Relaxed surfaces of K2NbF6 (P-3m1)

Miller indices refer to the conventional cell with roughly a = 6.1 Å, c = 4.6 Å. A slab's termination, or an adsorbate's site, needn't be the most stable one. Unless it was free, the lattice is the bulk crystal's, which may come from another functional.

A (0001) slab (60 F, 20 K and 10 Nb atoms), relaxed in r2SCAN+rVV10 with the first 34 atoms held:
90
Lattice="5.9321 0 0 0 10.2747 0 0 0 35.5085" pbc="T T F"
F 1.485 0.858 14.393
F 4.447 0.858 14.393
F 2.966 3.422 14.393
F 1.481 5.995 14.393
F 4.452 5.995 14.393
F 0 8.559 14.393
K 0 3.425 14.665
K 2.966 8.562 14.665
K 2.966 1.712 16.489
K 0 6.85 16.489
F 0 1.715 16.761
F 1.481 4.28 16.761
F 4.452 4.28 16.761
F 2.966 6.853 16.761
F 1.485 9.417 16.761
F 4.447 9.417 16.761
Nb 0 0 17.754
Nb 2.966 5.137 17.754
F 1.485 0.858 18.748
F 4.447 0.858 18.748
F 2.966 3.422 18.748
F 1.481 5.995 18.748
F 4.452 5.995 18.748
F 0 8.559 18.748
K 0 3.425 19.019
K 2.966 8.562 19.019
K 2.966 1.712 20.844
K 0 6.85 20.844
F 0 1.715 21.115
F 1.481 4.28 21.115
F 4.452 4.28 21.115
F 2.966 6.853 21.115
F 1.485 9.417 21.115
F 4.447 9.417 21.115
K 2.966 1.715 7.944
K 0 6.852 7.944
F 0 1.676 8.038
F 1.516 4.302 8.038
F 4.416 4.302 8.038
F 2.966 6.813 8.038
F 1.45 9.439 8.038
F 4.482 9.439 8.038
Nb 0 0.002 9.071
Nb 2.966 5.139 9.071
F 1.501 0.868 10.056
F 4.431 0.868 10.056
F 2.966 3.406 10.056
F 1.465 6.005 10.056
F 4.467 6.005 10.056
F 0 8.543 10.056
K 0 3.425 10.295
K 2.966 8.563 10.295
K 2.966 1.714 12.159
K 0 6.851 12.159
F 0 1.718 12.41
F 1.479 4.279 12.409
F 4.453 4.279 12.409
F 2.966 6.855 12.41
F 1.487 9.416 12.409
F 4.445 9.416 12.409
Nb 0 0 13.399
Nb 2.966 5.137 13.399
Nb 0 0 22.11
Nb 2.966 5.137 22.11
F 1.487 0.859 23.099
F 4.445 0.859 23.099
F 2.966 3.419 23.099
F 1.479 5.996 23.099
F 4.453 5.996 23.099
F 0 8.557 23.099
K 0 3.424 23.35
K 2.966 8.561 23.35
K 2.966 1.712 25.214
K 0 6.849 25.214
F 0 1.732 25.453
F 1.465 4.269 25.452
F 4.467 4.269 25.452
F 2.966 6.869 25.453
F 1.501 9.407 25.452
F 4.431 9.407 25.452
Nb 2.966 5.136 26.437
Nb 0 10.273 26.437
F 1.45 0.835 27.47
F 4.482 0.835 27.47
F 2.966 3.461 27.47
F 1.516 5.973 27.47
F 4.416 5.973 27.47
F 0 8.599 27.47
K 0 3.422 27.564
K 2.966 8.56 27.564
